Relaxed structures: Fm-3m Fe3Si(110) on Pm-3m TaIr3(110)

1 cell of Fe3Si(110) on 1 of TaIr3(110), with [1-10] along [001]; the film is strained by −2.0% and −2.0% in the plane and +2.2% along its normal. The learned potential PET-MAD placed the film on the substrate, for up to three pairs of terminations. DFT then relaxed up to 6 Å on each side of the interface, with the rest of the substrate held and the rest of the film rigid, and the same atoms of each slab alone.

The interface (18 Fe, 15 Ir, 6 Si and 5 Ta atoms), relaxed in r2SCAN+rVV10:
44
Lattice="3.886 0 0 0 5.4956 0 0 0 38.4" pbc="T T F"
Ta 0.001 2.75 7.042
Ir 0 5.491 7.016
Ir 1.942 1.389 8.194
Ir 1.943 4.103 8.195
Ta 3.884 0 9.632
Ir 3.885 2.747 9.632
Ir 1.943 1.374 11.014
Ir 1.943 4.12 11.016
Ir 0 0 12.395
Ta 0 2.748 12.395
Ir 1.943 1.374 13.769
Ir 1.943 4.122 13.769
Ir 0 2.751 15.15
Ta 0 5.495 15.182
Ir 1.944 1.389 16.503
Ir 1.944 4.117 16.512
Ir 0.001 0.011 17.837
Ta 0.001 2.737 17.97
Ir 1.944 1.355 19.208
Ir 1.944 4.176 19.231
Si 0.004 4.131 20.95
Fe 0.004 1.397 21.135
Fe 1.948 2.754 21.294
Fe 1.948 0.021 21.363
Fe 0.007 0.027 23.155
Fe 0.007 2.765 23.167
Si 1.95 1.412 23.328
Fe 1.95 4.131 23.299
Fe 0.007 1.395 25.236
Si 0.007 4.145 25.215
Fe 1.95 0.008 25.259
Fe 1.95 2.781 25.271
Fe 0.007 0.021 27.257
Si 1.951 1.395 27.257
Fe 0.007 2.769 27.257
Fe 1.951 4.143 27.257
Fe 1.951 0.021 29.284
Fe 0.007 1.395 29.284
Fe 1.951 2.769 29.284
Si 0.007 4.143 29.284
Fe 0.007 0.021 31.311
Si 1.951 1.395 31.311
Fe 0.007 2.769 31.311
Fe 1.951 4.143 31.311

The slab of Pm-3m TaIr3(110) alone (15 Ir and 5 Ta atoms), relaxed in r2SCAN+rVV10:
20
Lattice="3.886 0 0 0 5.4956 0 0 0 25.6" pbc="T T F"
Ir 0 5.491 6.735
Ta 0.001 2.75 6.762
Ir 1.942 1.389 7.914
Ir 1.943 4.103 7.915
Ta 3.884 0 9.351
Ir 3.885 2.747 9.352
Ir 1.943 1.374 10.734
Ir 1.943 4.12 10.736
Ir 0 0 12.115
Ta 0 2.748 12.115
Ir 1.943 1.374 13.489
Ir 1.943 4.122 13.489
Ir 0 2.748 14.849
Ta 0 0 14.872
Ir 1.943 1.369 16.205
Ir 1.943 4.127 16.205
Ir 0 0 17.584
Ta 3.885 2.748 17.657
Ir 1.943 1.403 18.856
Ir 1.942 4.092 18.856

The strained slab of Fm-3m Fe3Si(110) alone (18 Fe and 6 Si atoms), relaxed in r2SCAN+rVV10:
24
Lattice="3.886 0 0 0 5.4956 0 0 0 24" pbc="T T F"
Fe 1.95 0.01 6.882
Fe 1.95 2.798 6.881
Fe 0.007 1.404 7.033
Si 0.007 4.152 6.977
Fe 0.007 0.041 8.976
Si 1.95 1.404 8.985
Fe 0.007 2.768 8.976
Fe 1.95 4.152 8.973
Fe 1.949 0.019 10.99
Fe 0.006 1.404 10.999
Fe 1.949 2.79 10.99
Si 0.006 4.152 10.977
Fe 0.006 0.031 13.013
Si 1.949 1.405 13.013
Fe 0.006 2.779 13.013
Fe 1.949 4.152 13.013
Fe 1.949 0.031 15.04
Fe 0.006 1.405 15.04
Fe 1.949 2.779 15.04
Si 0.006 4.152 15.04
Fe 0.006 0.031 17.067
Si 1.949 1.405 17.067
Fe 0.006 2.779 17.067
Fe 1.949 4.152 17.067

The interface (18 Fe, 15 Ir, 6 Si and 5 Ta atoms), relaxed in r2SCAN+rVV10:
44
Lattice="3.886 0 0 0 5.4956 0 0 0 38.4" pbc="T T F"
Ir 1.946 4.144 6.949
Ir 1.943 1.356 6.95
Ta 0.001 0.003 8.123
Ir 0.003 2.75 8.233
Ir 1.945 1.372 9.59
Ir 1.942 4.121 9.591
Ir 0 0.001 10.948
Ta 3.885 2.749 10.932
Ir 1.943 1.374 12.325
Ir 1.943 4.122 12.325
Ta 0 0 13.699
Ir 0 2.748 13.699
Ir 1.943 1.37 15.082
Ir 1.943 4.126 15.082
Ir 0.001 0 16.435
Ta 0.001 2.748 16.443
Ir 1.944 1.387 17.866
Ir 1.944 4.109 17.866
Ta 0.002 0.001 19.125
Ir 0.002 2.748 19.208
Fe 1.946 2.749 21.065
Fe 0.004 1.362 21.326
Fe 0.004 4.136 21.326
Si 1.947 0.001 21.39
Fe 0.005 0.001 23.33
Fe 1.948 1.419 23.3
Si 0.006 2.748 23.284
Fe 1.948 4.078 23.3
Si 1.949 0.001 25.299
Fe 0.006 1.369 25.309
Fe 1.949 2.748 25.322
Fe 0.006 4.128 25.309
Fe 0.006 0.001 27.32
Fe 1.949 1.374 27.32
Si 0.006 2.748 27.32
Fe 1.949 4.122 27.32
Si 1.949 0.001 29.347
Fe 0.006 1.374 29.347
Fe 1.949 2.748 29.347
Fe 0.006 4.122 29.347
Fe 0.006 0.001 31.373
Fe 1.949 1.374 31.373
Si 0.006 2.748 31.373
Fe 1.949 4.122 31.373

The slab of Pm-3m TaIr3(110) alone (15 Ir and 5 Ta atoms), relaxed in r2SCAN+rVV10:
20
Lattice="3.886 0 0 0 5.4956 0 0 0 25.6" pbc="T T F"
Ir 1.943 1.356 6.736
Ir 1.946 4.144 6.734
Ta 0.001 0.003 7.909
Ir 0.003 2.75 8.018
Ir 1.945 1.372 9.375
Ir 1.942 4.121 9.376
Ir 0 0.001 10.734
Ta 3.885 2.749 10.717
Ir 1.943 1.374 12.11
Ir 1.943 4.122 12.11
Ta 0 0 13.484
Ir 0 2.748 13.484
Ir 1.943 1.371 14.872
Ir 1.943 4.125 14.871
Ta 0 2.748 16.218
Ir 0 0 16.257
Ir 1.943 1.363 17.71
Ir 1.943 4.133 17.71
Ta 0 0 18.813
Ir 0 2.748 18.856
